Relaxed surfaces of ZnGeO3 (R-3)

Miller indices refer to the conventional cell with roughly a = 5.0 Å, c = 14.1 Å. A slab's termination, or an adsorbate's site, needn't be the most stable one. Unless it was free, the lattice is the bulk crystal's, which may come from another functional.

A (0001) slab (10 Ge, 30 O and 10 Zn atoms), relaxed in r2SCAN with the first 20 atoms held:
50
Lattice="4.9662 0 0 -2.4831 4.3009 0 0 0 36.081" pbc="T T F"
Ge 0 0 13.566
O 1.623 0.186 14.48
O 3.994 1.312 14.48
O 1.833 2.803 14.48
Zn 0 2.867 15.259
Zn 2.483 1.434 16.204
O 0.65 1.498 16.984
O -1.511 2.989 16.984
O 0.861 4.115 16.984
Ge 0 0 17.897
Ge 0 2.867 18.184
O -0.65 1.369 19.097
O 1.623 3.053 19.097
O -0.972 4.18 19.097
Zn 2.483 1.434 19.877
Zn 0 0 20.822
O 3.133 0.065 21.601
O 0.972 1.555 21.601
O 3.344 2.681 21.601
Ge 0 2.867 22.515
Zn 0 0 7.452
O 3.111 0.024 7.731
O 0.949 1.595 7.731
O 3.39 2.682 7.731
Ge 0 2.867 8.692
Ge 2.483 1.434 8.842
O -0.871 1.599 9.842
O 1.533 2.747 9.842
O -0.663 4.255 9.842
Zn 0 0 10.661
Zn 0 2.867 11.578
O 3.454 0.118 12.367
O 0.859 1.25 12.367
O 3.137 2.932 12.367
Ge 2.483 1.434 13.278
Ge 2.483 1.434 22.803
O -0.859 1.617 23.714
O 1.512 2.749 23.714
O -0.653 4.236 23.714
Zn 0 0 24.503
Zn 0 2.867 25.42
O 3.433 0.12 26.239
O 0.871 1.268 26.239
O 3.146 2.913 26.239
Ge 2.483 1.434 27.239
Ge 0 0 27.389
O 1.576 0.186 28.35
O 4.017 1.272 28.35
O 1.856 2.843 28.35
Zn 0 2.867 28.629
